Relaxed surfaces of Rh3Mn4Pd2Hg3 (Pmmm)

Miller indices refer to the conventional cell with roughly a = 2.9 Å, b = 2.9 Å, c = 22.8 Å. A slab's termination, or an adsorbate's site, needn't be the most stable one. Unless it was free, the lattice is the bulk crystal's, which may come from another functional.

A (001) slab (6 Hg, 8 Mn, 4 Pd and 6 Rh atoms), relaxed in r2SCAN with the first 14 atoms held:
24
Lattice="4.2564 0 0 0.0105 4.2564 0 0 0 33.5094" pbc="T T F"
Pd 0 0 11.833
Pd 2.133 2.128 11.833
Mn 2.128 0 13.473
Mn 0.005 2.128 13.473
Rh 0 0 15.001
Rh 2.133 2.128 15.001
Mn 2.128 0 16.565
Mn 0.005 2.128 16.565
Rh 0 0 18.114
Rh 2.133 2.128 18.114
Mn 2.128 0 19.662
Mn 0.005 2.128 19.662
Rh 0 0 21.226
Rh 2.133 2.128 21.226
Hg 3.195 1.064 7.062
Hg 1.072 3.192 7.062
Hg 2.128 0 9.89
Hg 0.005 2.128 9.89
Mn 2.128 0 22.746
Mn 0.005 2.128 22.746
Pd 0 0 24.404
Pd 2.133 2.128 24.404
Hg 2.128 0 26.356
Hg 0.005 2.128 26.356

A (001) slab (12 Hg, 16 Mn, 8 Pd and 12 Rh atoms), relaxed in r2SCAN:
48
Lattice="6.0121 0 0 0 6.0269 0 0 0 36.2274" pbc="T T F"
Hg 1.503 0 7.194
Hg 4.509 0 7.194
Hg 1.503 1.526 9.896
Hg 4.509 1.526 9.896
Hg 1.503 4.501 9.896
Hg 4.509 4.501 9.896
Pd 0 0 11.834
Pd 3.006 0 11.834
Pd 0 3.013 11.841
Pd 3.006 3.013 11.841
Mn 1.503 1.506 13.485
Mn 4.509 1.506 13.485
Mn 1.503 4.521 13.485
Mn 4.509 4.521 13.485
Rh 0 0 15.003
Rh 3.006 0 15.003
Rh 0 3.013 15.008
Rh 3.006 3.013 15.008
Mn 1.503 1.507 16.569
Mn 4.509 1.507 16.569
Mn 1.503 4.52 16.569
Mn 4.509 4.52 16.569
Rh 0 0 18.111
Rh 3.006 0 18.111
Rh 0 3.013 18.116
Rh 3.006 3.013 18.116
Mn 1.503 1.506 19.659
Mn 4.509 1.506 19.659
Mn 1.503 4.521 19.659
Mn 4.509 4.521 19.659
Rh 0 0 21.22
Rh 3.006 0 21.22
Rh 0 3.013 21.224
Rh 3.006 3.013 21.224
Mn 1.503 1.508 22.742
Mn 4.509 1.508 22.742
Mn 1.503 4.519 22.742
Mn 4.509 4.519 22.742
Pd 0 0 24.387
Pd 3.006 0 24.387
Pd 0 3.013 24.394
Pd 3.006 3.013 24.394
Hg 1.503 1.488 26.331
Hg 4.509 1.488 26.331
Hg 1.503 4.539 26.331
Hg 4.509 4.539 26.331
Hg 1.503 3.013 29.033
Hg 4.509 3.013 29.033
